Relaxed structures from a DFT study of an N dangling bond (backed by three Ga) near the interface of SiO2 on GaN(1-100)

They can include metastable forms and reference structures, such as a clean host or a free molecule. Learned potentials proposed many of the starting structures, and made any amorphous part.

A reaction's end (Ga80H5N80O70Si35, net moment 1 μB), relaxed in r2SCAN:
270
Lattice="12.7344 0 0 0 10.3688 0 -0.7418 0.9081 25.2844" pbc="T T T"
N 10.894 4.712 0.418
Ga 10.909 2.737 0.597
N 4.577 4.846 0.632
Ga 1.396 8.039 0.608
N 10.852 9.897 0.648
N 1.467 10.034 0.604
Ga 1.408 2.772 0.686
N 7.715 4.616 0.702
Ga 10.931 7.946 0.652
Ga 7.742 8.023 0.698
Ga 4.596 2.888 0.806
Ga 4.558 8.068 0.808
N 4.629 10.019 0.833
N 1.393 4.695 0.871
N 7.702 9.992 0.909
Ga 7.736 2.705 0.951
Ga 12.522 0.234 1.501
Ga 9.337 5.37 1.549
Ga 12.46 5.443 1.476
N 12.509 2.182 1.579
Ga 2.993 5.498 1.611
N 9.344 7.317 1.632
N 12.546 7.387 1.593
Ga 9.351 0.218 1.729
Ga 2.991 0.278 1.699
N 2.991 2.227 1.691
N 9.409 2.163 1.731
Ga 6.175 5.432 1.657
N 2.927 7.432 1.681
N 6.165 7.375 1.692
Ga 6.153 0.273 1.844
N 6.115 2.213 1.839
Ga 12.513 2.826 3.418
N 9.349 4.779 3.423
N 12.501 4.79 3.364
Ga 12.533 8.011 3.432
N 12.53 9.973 3.381
Ga 9.375 2.827 3.527
Ga 2.971 2.857 3.508
N 2.981 4.814 3.455
N 6.157 4.806 3.5
Ga 2.944 8.029 3.512
Ga 6.162 8.005 3.53
Ga 9.353 7.976 3.471
N 9.354 9.934 3.531
N 2.969 9.985 3.508
Ga 6.152 2.857 3.614
N 6.152 9.953 3.617
Ga 1.354 5.431 4.347
Ga 10.966 0.227 4.387
Ga 1.354 0.253 4.377
N 1.359 2.21 4.383
N 10.965 2.184 4.417
Ga 4.557 5.449 4.415
Ga 7.771 5.427 4.397
Ga 10.941 5.425 4.358
N 1.357 7.382 4.42
N 4.544 7.393 4.433
N 7.766 7.371 4.428
N 10.958 7.373 4.396
Ga 7.773 0.232 4.461
Ga 4.543 0.252 4.466
N 4.54 2.206 4.465
N 7.778 2.191 4.454
Ga 1.364 2.838 6.223
Ga 10.943 2.832 6.243
N 1.365 4.794 6.199
N 7.764 4.789 6.239
N 10.937 4.788 6.208
Ga 10.957 8.012 6.241
N 1.369 9.976 6.219
N 10.952 9.966 6.23
Ga 4.554 2.845 6.282
Ga 7.769 2.835 6.278
N 4.562 4.798 6.25
Ga 1.371 8.021 6.257
Ga 4.548 8.022 6.276
Ga 7.76 8.014 6.266
N 4.547 9.972 6.282
N 7.761 9.965 6.284
Ga 2.952 5.436 7.146
N 2.95 2.198 7.153
N 6.165 2.198 7.172
N 9.359 2.195 7.19
N 12.521 2.194 7.162
Ga 6.168 5.431 7.161
Ga 9.358 5.424 7.162
Ga 12.519 5.429 7.154
N -0.198 7.381 7.211
N 2.953 7.388 7.209
N 6.15 7.381 7.176
N 9.367 7.375 7.164
Ga -0.205 10.608 7.165
Ga 2.948 10.612 7.17
Ga 6.152 10.61 7.17
Ga 9.365 10.608 7.165
Ga -0.224 2.837 8.989
Ga 2.959 2.839 8.975
Ga 6.167 2.842 9.001
Ga 9.345 2.836 9.029
N -0.22 4.794 8.997
N 2.954 4.796 8.979
N 6.172 4.795 9.001
N 9.354 4.786 9.005
Ga 6.144 8.018 9.015
Ga 9.372 8.018 8.995
N -0.205 9.966 8.998
N 2.955 9.972 8.998
N 6.146 9.968 8.993
N 9.355 9.973 8.998
Ga -0.179 8.018 9.065
Ga 2.956 8.027 9.066
N 1.369 2.178 9.868
N 4.565 2.186 9.871
N 10.934 2.201 9.949
Ga 4.558 5.442 9.883
Ga 7.77 5.408 9.944
Ga 1.37 5.456 9.916
N 7.766 7.36 9.868
Ga 1.379 10.582 9.945
Ga 4.55 10.595 9.916
Ga 7.739 10.625 9.883
Ga 10.947 10.61 9.919
N 7.742 2.212 9.96
Ga 10.931 5.414 9.958
N 4.55 7.392 9.988
N 10.954 7.368 9.959
N 1.401 7.4 10.088
Ga 1.376 2.87 11.645
Ga 4.551 2.846 11.67
N 1.36 4.833 11.726
N 4.561 4.804 11.686
Ga 7.774 8.035 11.654
N 4.53 9.96 11.736
N 7.722 9.98 11.682
N 10.948 9.954 11.734
Ga 7.714 2.835 11.822
Ga 10.941 2.849 11.787
N 7.787 4.777 11.805
N 10.908 4.797 11.81
Ga 10.958 8.005 11.781
N 1.385 9.933 11.769
Ga 4.574 8.025 11.854
Ga 1.411 8.014 12.025
N 2.95 2.227 12.527
N -0.164 2.147 12.622
N 6.25 7.335 12.619
Ga 9.325 10.584 12.604
N 6.089 2.141 12.727
N 9.338 2.149 12.653
Ga 2.983 5.414 12.663
Ga 6.147 5.379 12.661
N 9.321 7.422 12.659
Ga -0.203 10.547 12.704
Ga 6.134 10.547 12.674
Ga 2.96 10.615 12.729
Ga -0.214 5.369 12.761
Ga 9.344 5.441 12.818
N -0.243 7.323 12.918
N 3.1 7.369 13.118
H 9.366 2.424 13.637
Si 2.893 2.863 14.171
O 5.991 4.41 14.192
O 2.884 4.45 14.165
O 6.095 9.539 14.199
O 9.163 9.776 14.201
H 2.883 10.281 14.205
Si 0.035 2.76 14.254
Si 5.757 2.837 14.334
O -0.189 4.343 14.265
Si 6.373 7.966 14.266
Si 9.219 8.18 14.267
O -0.226 9.617 14.281
Si 12.151 8.076 14.525
O 9.476 5.032 14.592
O 1.507 2.298 14.79
O 4.273 2.353 14.829
Si 3.632 7.48 14.899
O 7.83 7.598 14.901
O 5.211 7.077 14.957
O 10.606 7.753 14.954
O 11.647 1.926 15.064
O 6.676 2.146 15.434
O 3.685 8.919 15.692
O 0.168 7.381 15.767
O 2.85 6.448 15.861
Si 9.367 4.715 16.167
O 7.907 4.135 16.509
Si 11.375 2.3 16.61
O 10.395 3.552 16.619
Si 7.279 2.699 16.822
O 8.262 1.479 17.135
O 9.611 5.89 17.248
O 0.05 2.721 17.266
Si 3.9 9.172 17.297
O 10.788 1.042 17.433
Si 0.1 7.597 17.386
Si 2.787 6.422 17.494
O 0.402 9.177 17.573
O 2.8 10.305 17.668
O 1.246 6.598 17.952
O 3.635 7.717 17.978
O 5.294 9.64 18.005
O 6.308 2.951 18.071
Si 9.364 1.083 18.206
O 3.421 5.101 18.171
O 11.481 7.305 18.199
Si 1.437 9.997 18.491
Si 10.118 6.549 18.629
Si 0.435 2.514 18.821
O 9.03 10.03 18.814
O 0.814 0.974 19.084
O 1.642 3.478 19.146
O 8.938 7.518 19.149
O 9.398 2.247 19.335
O 4.151 2.795 19.365
Si 3.112 4.021 19.35
Si 5.738 2.562 19.521
Si 5.63 9.854 19.606
O 1.823 9.003 19.68
O 11.937 2.947 19.751
O 6.052 1.024 19.854
O 10.437 5.604 19.931
Si 8.552 8.906 19.853
O 6.937 8.984 20.057
Si 10.589 2.399 20.428
O 4.305 9.567 20.517
O 6.373 3.436 20.737
O 3.172 4.659 20.824
Si 2.912 8.771 20.831
O 3.312 7.227 20.886
O 10.891 0.913 20.953
O 8.168 5.334 21.155
O 5.496 5.856 21.226
O 9.42 9.101 21.227
Si 9.769 5.085 21.325
H 0.256 6.276 21.279
O 10.091 3.502 21.492
Si 6.691 4.801 21.54
Si 3.895 5.897 21.525
H 0.645 5.735 21.608
O 12.059 8.989 21.775
Si 10.715 9.915 21.796
O 2.068 9.139 22.148
O 10.346 5.774 22.707
Si 0.586 9.288 22.79
O 3.492 5.811 23.102
O 0.326 10.881 23.105
O 6.696 4.684 23.166
O 10.538 10.435 23.312
O 8.217 11.053 23.827
O 2.638 0.891 23.851
O 8.271 6.609 23.948
O 5.435 11.083 23.892
Si 9.879 6.475 24.1
O 5.632 6.829 24.14
O 0.544 8.444 24.16
Si 9.752 1.045 24.288
Si 1.102 1.284 24.261
Si 6.899 5.858 24.252
O 10.097 2.61 24.367
O 0.793 2.851 24.364
Si 4.037 6.636 24.367
O 10.434 7.939 24.37
Si 6.868 1.18 24.55
Si 4.037 1.31 24.506
O 4.08 2.906 24.548
O 3.481 8.118 24.524
H 7.051 8.736 24.475
O 6.961 2.753 24.669

A reaction's end (Ga80H5N80O70Si35, net moment 1 μB), relaxed in r2SCAN:
270
Lattice="12.7344 0 0 0 10.3688 0 -0.7418 0.9081 25.2844" pbc="T T T"
N 10.898 4.714 0.418
Ga 10.91 2.741 0.599
N 4.577 4.851 0.635
Ga 1.397 8.054 0.615
N 1.468 10.044 0.606
Ga 1.409 2.805 0.692
N 7.717 4.621 0.702
N 1.4 4.757 0.677
Ga 10.937 7.946 0.656
Ga 7.743 8.027 0.699
N 10.856 9.9 0.651
Ga 4.598 2.893 0.809
Ga 4.554 8.071 0.812
N 4.627 10.025 0.834
N 7.703 9.996 0.909
Ga 7.737 2.709 0.952
Ga 12.524 0.248 1.502
Ga 9.342 5.373 1.549
Ga 12.486 5.434 1.475
N 12.515 2.197 1.579
Ga 2.971 5.49 1.601
N 9.347 7.321 1.632
N 12.552 7.386 1.594
Ga 9.352 0.221 1.73
Ga 2.99 0.292 1.699
N 2.986 2.243 1.69
N 9.411 2.166 1.731
Ga 6.174 5.436 1.659
N 2.924 7.432 1.681
N 6.165 7.38 1.691
Ga 6.153 0.277 1.845
N 6.116 2.216 1.84
Ga 12.514 2.832 3.42
N 2.974 4.819 3.441
N 9.351 4.783 3.423
N 12.508 4.794 3.354
Ga 12.534 8.016 3.43
N 12.531 9.98 3.38
Ga 9.376 2.831 3.527
Ga 2.97 2.863 3.51
N 6.156 4.81 3.5
Ga 2.944 8.034 3.51
Ga 6.162 8.008 3.53
Ga 9.354 7.979 3.471
N 9.355 9.937 3.532
N 2.969 9.991 3.507
Ga 6.153 2.861 3.615
N 6.152 9.957 3.618
Ga 1.354 5.437 4.345
Ga 10.967 0.231 4.387
Ga 1.355 0.258 4.378
N 1.359 2.214 4.385
N 10.966 2.188 4.417
Ga 7.772 5.43 4.397
Ga 10.949 5.427 4.352
Ga 4.55 5.451 4.408
N 1.358 7.388 4.42
N 4.543 7.396 4.431
N 7.767 7.374 4.427
N 10.96 7.377 4.395
Ga 7.774 0.236 4.461
Ga 4.543 0.256 4.465
N 4.54 2.21 4.465
N 7.779 2.195 4.454
Ga 1.364 2.843 6.224
Ga 10.943 2.837 6.243
N 1.365 4.799 6.198
N 4.561 4.803 6.246
N 7.764 4.792 6.238
N 10.939 4.793 6.205
Ga 10.958 8.015 6.24
N 1.369 9.981 6.22
N 10.953 9.969 6.23
Ga 4.554 2.849 6.281
Ga 7.769 2.838 6.278
Ga 1.372 8.025 6.257
Ga 4.548 8.025 6.274
Ga 7.761 8.017 6.265
N 4.547 9.975 6.282
N 7.761 9.968 6.284
Ga 2.952 5.44 7.144
N 2.951 2.202 7.153
N 6.165 2.202 7.171
N 9.36 2.198 7.189
N 12.521 2.198 7.163
Ga 6.167 5.434 7.158
Ga 9.359 5.427 7.16
Ga 12.519 5.433 7.153
N -0.197 7.385 7.211
N 2.954 7.391 7.209
N 6.15 7.384 7.175
N 9.368 7.379 7.163
Ga -0.205 10.611 7.165
Ga 2.949 10.616 7.17
Ga 6.152 10.614 7.17
Ga 9.366 10.611 7.165
Ga -0.223 2.841 8.989
Ga 2.96 2.842 8.975
Ga 6.167 2.846 9
Ga 9.345 2.839 9.029
N -0.22 4.797 8.997
N 2.954 4.8 8.978
N 6.171 4.799 8.998
N 9.355 4.789 9.003
Ga 6.144 8.021 9.014
Ga 9.372 8.021 8.994
N -0.204 9.97 8.998
N 2.956 9.975 8.998
N 6.146 9.971 8.992
N 9.355 9.977 8.997
Ga -0.179 8.022 9.064
Ga 2.956 8.03 9.065
N 1.37 2.182 9.868
N 4.566 2.19 9.871
N 10.934 2.204 9.949
Ga 4.558 5.446 9.882
Ga 7.77 5.411 9.942
Ga 1.37 5.46 9.916
N 7.766 7.364 9.867
Ga 1.379 10.586 9.945
Ga 4.551 10.598 9.916
Ga 7.739 10.629 9.883
Ga 10.947 10.614 9.918
N 7.742 2.216 9.959
Ga 10.931 5.417 9.958
N 4.55 7.395 9.988
N 10.954 7.371 9.958
N 1.401 7.404 10.088
Ga 1.377 2.874 11.645
Ga 4.551 2.85 11.67
N 1.36 4.837 11.726
N 4.561 4.808 11.686
Ga 7.774 8.038 11.653
N 4.531 9.963 11.736
N 7.723 9.984 11.682
N 10.948 9.957 11.734
Ga 7.714 2.839 11.821
Ga 10.941 2.853 11.787
N 7.787 4.781 11.803
N 10.907 4.8 11.81
Ga 10.958 8.008 11.781
N 1.385 9.937 11.769
Ga 4.574 8.029 11.855
Ga 1.411 8.017 12.025
N 2.95 2.231 12.527
N -0.164 2.151 12.621
N 6.251 7.339 12.619
Ga 9.326 10.588 12.603
N 6.089 2.145 12.727
N 9.337 2.152 12.652
Ga 2.983 5.418 12.662
Ga 6.147 5.383 12.66
N 9.322 7.425 12.659
Ga -0.203 10.55 12.704
Ga 2.96 10.619 12.729
Ga 6.134 10.55 12.674
Ga -0.214 5.372 12.76
Ga 9.343 5.444 12.817
N -0.243 7.326 12.917
N 3.1 7.372 13.119
H 9.365 2.428 13.637
Si 2.894 2.867 14.171
O 5.992 4.414 14.191
O 2.883 4.455 14.165
O 6.095 9.543 14.199
O 9.165 9.779 14.201
H 2.885 10.285 14.206
Si 0.035 2.764 14.253
Si 5.758 2.841 14.333
O -0.192 4.346 14.265
Si 6.374 7.97 14.266
Si 9.22 8.183 14.267
O -0.226 9.619 14.281
Si 12.152 8.078 14.524
O 9.466 5.034 14.593
O 1.507 2.303 14.791
O 4.273 2.358 14.829
Si 3.633 7.483 14.901
O 7.831 7.602 14.902
O 5.212 7.081 14.959
O 10.607 7.755 14.954
O 11.647 1.927 15.061
O 6.677 2.15 15.432
O 3.684 8.921 15.695
O 0.17 7.383 15.766
O 2.854 6.449 15.865
Si 9.36 4.716 16.167
O 7.9 4.138 16.519
Si 11.369 2.3 16.606
O 10.386 3.549 16.613
Si 7.272 2.701 16.825
O 8.253 1.479 17.142
O 9.612 5.889 17.25
O 0.041 2.726 17.267
Si 3.9 9.175 17.3
O 10.783 1.041 17.428
Si 0.1 7.598 17.385
Si 2.788 6.425 17.497
O 0.405 9.178 17.574
O 2.801 10.309 17.671
O 1.246 6.599 17.953
O 3.633 7.721 17.984
O 5.294 9.641 18.008
O 6.294 2.948 18.069
Si 9.361 1.085 18.206
O 3.423 5.106 18.18
O 11.481 7.307 18.196
Si 1.437 10 18.491
Si 10.119 6.55 18.629
Si 0.429 2.516 18.82
O 9.031 10.032 18.817
O 0.809 0.976 19.082
O 1.639 3.479 19.138
O 8.938 7.519 19.149
O 9.399 2.249 19.334
O 4.146 2.801 19.381
Si 3.106 4.026 19.356
Si 5.734 2.563 19.525
Si 5.631 9.854 19.61
O 1.823 9.01 19.684
O 11.937 2.949 19.756
O 6.047 1.025 19.859
O 10.439 5.607 19.934
Si 8.554 8.907 19.855
O 6.939 8.986 20.06
Si 10.587 2.401 20.43
O 4.308 9.56 20.521
O 6.377 3.439 20.735
O 3.148 4.664 20.831
Si 2.91 8.775 20.835
O 3.292 7.226 20.898
O 10.889 0.916 20.958
O 8.165 5.343 21.156
O 5.483 5.851 21.225
O 9.423 9.1 21.228
Si 9.765 5.089 21.324
O 10.085 3.506 21.491
Si 6.688 4.805 21.54
Si 3.883 5.896 21.531
O 12.062 8.993 21.781
Si 10.715 9.916 21.8
O 2.068 9.151 22.153
O 10.351 5.777 22.706
H 0.524 5.829 22.836
Si 0.587 9.299 22.796
O 3.488 5.811 23.111
O 0.322 10.888 23.115
O 6.694 4.688 23.165
O 10.537 10.434 23.315
O 8.218 11.057 23.829
O 2.636 0.902 23.851
O 8.273 6.61 23.945
O 5.435 11.088 23.894
Si 9.88 6.476 24.103
O 5.635 6.833 24.136
O 0.55 8.443 24.163
Si 9.753 1.047 24.291
Si 1.101 1.3 24.266
Si 6.901 5.861 24.253
O 10.1 2.612 24.369
O 0.793 2.864 24.372
Si 4.043 6.639 24.373
O 10.44 7.938 24.371
Si 4.037 1.316 24.508
O 3.481 8.12 24.525
H 7.053 8.739 24.475
Si 6.868 1.185 24.551
O 4.082 2.912 24.55
O 6.963 2.758 24.67
H 0.689 5.996 24.99

A reaction's end (Ga80H5N80O70Si35, net moment 1 μB), relaxed in r2SCAN:
270
Lattice="12.7344 0 0 0 10.3688 0 -0.7418 0.9081 25.2844" pbc="T T T"
N 10.893 4.711 0.417
Ga 10.909 2.736 0.596
N 4.577 4.846 0.631
Ga 1.396 8.039 0.607
N 10.852 9.897 0.647
N 1.467 10.034 0.603
Ga 1.408 2.771 0.685
N 7.715 4.616 0.701
Ga 10.931 7.946 0.651
Ga 7.742 8.023 0.697
Ga 4.596 2.887 0.805
Ga 4.557 8.068 0.807
N 4.629 10.019 0.832
Ga 7.735 2.705 0.95
N 1.393 4.694 0.87
N 7.702 9.992 0.908
Ga 12.522 0.234 1.5
Ga 9.337 5.369 1.548
Ga 12.459 5.443 1.475
N 12.509 2.182 1.578
Ga 2.993 5.498 1.61
N 9.344 7.317 1.631
N 12.546 7.387 1.592
Ga 9.351 0.218 1.728
Ga 2.991 0.278 1.698
N 2.99 2.227 1.69
N 9.409 2.163 1.73
Ga 6.175 5.431 1.656
N 2.927 7.432 1.68
N 6.164 7.375 1.691
Ga 6.153 0.273 1.843
N 6.115 2.212 1.838
Ga 12.512 2.826 3.416
N 9.349 4.779 3.422
N 12.501 4.79 3.363
Ga 12.533 8.01 3.431
N 12.53 9.973 3.38
Ga 9.375 2.826 3.526
Ga 2.971 2.857 3.507
N 2.981 4.814 3.453
N 6.156 4.806 3.499
Ga 2.944 8.029 3.511
Ga 6.162 8.004 3.529
Ga 9.352 7.976 3.47
N 9.354 9.933 3.53
N 2.969 9.984 3.507
Ga 6.152 2.857 3.613
N 6.152 9.953 3.616
Ga 1.354 5.431 4.346
Ga 10.966 0.227 4.386
Ga 1.354 0.253 4.376
N 1.359 2.21 4.382
N 10.965 2.183 4.416
Ga 4.557 5.448 4.414
Ga 7.771 5.426 4.396
Ga 10.941 5.425 4.356
N 1.357 7.382 4.418
N 4.544 7.393 4.432
N 7.766 7.37 4.427
N 10.958 7.373 4.395
Ga 7.773 0.232 4.46
Ga 4.543 0.252 4.465
N 4.54 2.206 4.464
N 7.778 2.191 4.453
Ga 1.364 2.838 6.222
Ga 10.943 2.832 6.242
N 1.365 4.794 6.198
N 4.562 4.798 6.249
N 7.763 4.788 6.238
N 10.937 4.788 6.207
Ga 10.957 8.012 6.24
N 1.369 9.976 6.218
N 10.952 9.966 6.229
Ga 4.554 2.845 6.28
Ga 7.769 2.834 6.277
Ga 1.371 8.021 6.256
Ga 4.548 8.022 6.274
Ga 7.76 8.013 6.265
N 4.547 9.971 6.281
N 7.761 9.964 6.283
Ga 2.952 5.435 7.145
N 2.95 2.198 7.151
N 6.165 2.198 7.17
N 9.359 2.195 7.189
N 12.521 2.194 7.161
Ga 6.168 5.431 7.16
Ga 9.357 5.424 7.161
Ga 12.519 5.429 7.153
N -0.198 7.381 7.21
N 2.953 7.387 7.207
N 6.15 7.381 7.175
N 9.367 7.375 7.163
Ga -0.205 10.607 7.164
Ga 2.948 10.612 7.168
Ga 6.152 10.61 7.169
Ga 9.365 10.607 7.164
Ga -0.224 2.837 8.988
Ga 2.959 2.838 8.974
Ga 6.167 2.842 8.999
Ga 9.344 2.835 9.028
N -0.22 4.793 8.996
N 2.954 4.796 8.977
N 6.171 4.795 9
N 9.354 4.785 9.003
Ga 6.144 8.018 9.014
Ga 9.372 8.018 8.994
N -0.205 9.966 8.997
N 2.955 9.971 8.997
N 6.146 9.967 8.991
N 9.354 9.973 8.996
Ga -0.179 8.018 9.064
Ga 2.955 8.026 9.064
N 1.369 2.178 9.867
N 4.565 2.186 9.87
N 10.934 2.201 9.948
Ga 4.558 5.442 9.882
Ga 7.77 5.407 9.943
Ga 1.37 5.456 9.915
N 7.766 7.36 9.867
Ga 1.378 10.582 9.944
Ga 4.55 10.595 9.915
Ga 7.739 10.625 9.882
Ga 10.947 10.61 9.918
N 7.742 2.212 9.959
Ga 10.931 5.414 9.957
N 4.55 7.392 9.987
N 10.954 7.368 9.957
N 1.4 7.4 10.086
Ga 1.376 2.87 11.644
Ga 4.551 2.846 11.669
N 1.36 4.833 11.725
N 4.561 4.804 11.685
Ga 7.774 8.035 11.652
N 4.53 9.96 11.735
N 7.722 9.98 11.681
N 10.948 9.954 11.733
Ga 7.714 2.835 11.821
Ga 10.941 2.849 11.786
N 7.787 4.777 11.804
N 10.907 4.796 11.809
Ga 10.958 8.005 11.78
N 1.385 9.933 11.768
Ga 4.574 8.025 11.853
Ga 1.411 8.013 12.024
N 2.95 2.227 12.526
N -0.164 2.147 12.62
N 6.25 7.335 12.617
Ga 9.325 10.584 12.603
N 6.089 2.141 12.726
N 9.337 2.148 12.652
Ga 2.982 5.414 12.662
Ga 6.147 5.379 12.66
N 9.321 7.422 12.658
Ga -0.203 10.547 12.703
Ga 6.134 10.547 12.673
Ga 2.96 10.615 12.728
Ga -0.215 5.369 12.76
Ga 9.344 5.44 12.817
N -0.243 7.322 12.916
N 3.1 7.369 13.116
H 9.366 2.424 13.636
Si 2.894 2.863 14.17
O 5.991 4.41 14.191
O 2.884 4.45 14.164
O 6.094 9.538 14.198
O 9.163 9.776 14.2
H 2.883 10.281 14.204
Si 0.035 2.76 14.253
Si 5.757 2.837 14.332
O -0.19 4.342 14.264
Si 6.373 7.965 14.265
Si 9.218 8.18 14.266
O -0.226 9.616 14.28
Si 12.151 8.075 14.524
O 9.474 5.032 14.591
O 1.507 2.298 14.789
O 4.273 2.353 14.827
Si 3.632 7.48 14.898
O 7.83 7.598 14.9
O 5.21 7.077 14.956
O 10.606 7.753 14.952
O 11.647 1.925 15.062
O 6.677 2.146 15.431
O 3.685 8.919 15.691
O 0.168 7.381 15.765
O 2.85 6.448 15.86
Si 9.367 4.715 16.166
O 7.906 4.135 16.51
Si 11.375 2.299 16.608
O 10.394 3.551 16.616
Si 7.278 2.699 16.821
O 8.259 1.478 17.136
O 9.613 5.889 17.247
O 0.049 2.72 17.265
Si 3.9 9.172 17.296
O 10.787 1.041 17.431
Si 0.1 7.597 17.385
Si 2.787 6.422 17.493
O 0.403 9.177 17.572
O 2.8 10.305 17.667
O 1.246 6.598 17.951
O 3.635 7.717 17.977
O 5.294 9.639 18.003
O 6.304 2.951 18.068
Si 9.363 1.083 18.205
O 3.421 5.101 18.17
O 11.481 7.305 18.198
Si 1.438 9.997 18.489
Si 10.118 6.549 18.628
Si 0.434 2.513 18.82
O 9.03 10.03 18.814
O 0.814 0.973 19.083
O 1.641 3.478 19.144
O 8.938 7.517 19.148
O 9.398 2.247 19.333
Si 3.112 4.021 19.349
O 4.149 2.795 19.365
Si 5.737 2.562 19.52
Si 5.63 9.854 19.605
O 1.823 9.002 19.679
O 11.937 2.946 19.75
O 6.052 1.024 19.852
O 10.438 5.605 19.931
Si 8.552 8.906 19.852
O 6.936 8.983 20.056
Si 10.588 2.399 20.427
O 4.305 9.568 20.515
O 6.373 3.436 20.735
O 3.171 4.659 20.823
Si 2.912 8.771 20.829
O 3.313 7.228 20.885
O 10.89 0.912 20.952
O 8.168 5.334 21.154
O 5.495 5.855 21.225
O 9.42 9.101 21.226
Si 9.769 5.085 21.324
H 0.266 6.277 21.282
O 10.091 3.502 21.49
Si 6.691 4.801 21.539
Si 3.894 5.897 21.524
H 0.644 5.757 21.654
O 12.059 8.989 21.774
Si 10.714 9.915 21.795
O 2.068 9.14 22.147
O 10.346 5.773 22.706
Si 0.586 9.288 22.789
O 3.491 5.811 23.101
O 0.325 10.881 23.104
O 6.696 4.684 23.164
O 10.538 10.435 23.311
O 2.638 0.891 23.849
O 8.217 11.052 23.826
O 8.27 6.609 23.947
O 5.435 11.082 23.891
Si 9.879 6.475 24.099
O 5.632 6.828 24.138
O 0.544 8.444 24.159
Si 9.751 1.044 24.286
Si 1.102 1.284 24.26
Si 6.899 5.857 24.251
O 10.097 2.61 24.366
O 0.793 2.851 24.363
Si 4.037 6.636 24.366
O 10.434 7.938 24.369
Si 6.868 1.18 24.549
Si 4.037 1.31 24.505
O 4.08 2.906 24.547
O 3.481 8.118 24.523
H 7.05 8.736 24.474
O 6.961 2.753 24.668
